Relaxed crystal structures

KRuO4 (I41/a), relaxed in PBE:
{"group": "I4_1/a", "origin": 2, "cell": {"a": 5.761, "c": 13.107}, "sites": [["K", "4a", 0, 0.25, 0.125], ["Ru", "4b", 0, 0.25, 0.625], ["O", "16f", 0.1113, 0.0263, 0.6994]]}

KFeRuO4 (I-4), relaxed in PBE:
{"group": "I-4", "cell": {"a": 6, "c": 6.969}, "sites": [["K", "2b", 0, 0, 0.5], ["Fe", "2a", 0, 0, 0], ["Ru", "2c", 0, 0.5, 0.25], ["O", "8g", 0.1099, 0.2293, 0.1484]]}

KGaRuO4 (C2), relaxed in PBE:
{"group": "C2", "cell": {"a": 8.106, "b": 6.977, "c": 5.833, "beta": 132.78}, "sites": [["K", "2a", 0, 0, 0], ["Ga", "2a", 0, 0.4897, 0], ["Ru", "2b", 0, 0.7531, 0.5], ["O", "4c", 0.1171, 0.6563, 0.3389], ["O", "4c", 0.221, 0.3281, 0.0918]]}

KMn2O5 (P-1), relaxed in PBE:
{"group": "P-1", "cell": {"a": 5.556, "b": 6.283, "c": 6.984, "alpha": 100.36, "beta": 105.21, "gamma": 104.49}, "sites": [["K", "2i", 0.3091, 0.6438, 0.272], ["Mn", "1a", 0, 0, 0], ["Mn", "1b", 0, 0, 0.5], ["Mn", "2i", 0.3312, 0.7288, 0.775], ["O", "2i", 0.0769, 0.9692, 0.2625], ["O", "2i", 0.1234, 0.7425, 0.9139], ["O", "2i", 0.2459, 0.4746, 0.6223], ["O", "2i", 0.3001, 0.9163, 0.6291], ["O", "2i", 0.3607, 0.2073, 0.0648]]}

KFeO3 (Fd-3m), relaxed in PBE:
{"group": "Fd-3m", "origin": 2, "cell": {"a": 10.005}, "sites": [["K", "16d", 0.5, 0.5, 0.5], ["Fe", "16c", 0, 0, 0], ["O", "48f", 0.3122, 0.125, 0.125]]}

SrRuO3 (Pnma), relaxed in PBE:
{"group": "Pbnm", "cell": {"a": 5.61, "b": 5.597, "c": 7.909}, "sites": [["Sr", "4c", 0.9957, 0.0277, 0.25], ["Ru", "4b", 0.5, 0, 0], ["O", "4c", 0.0601, 0.4932, 0.25], ["O", "8d", 0.7171, 0.2828, 0.0313]]}
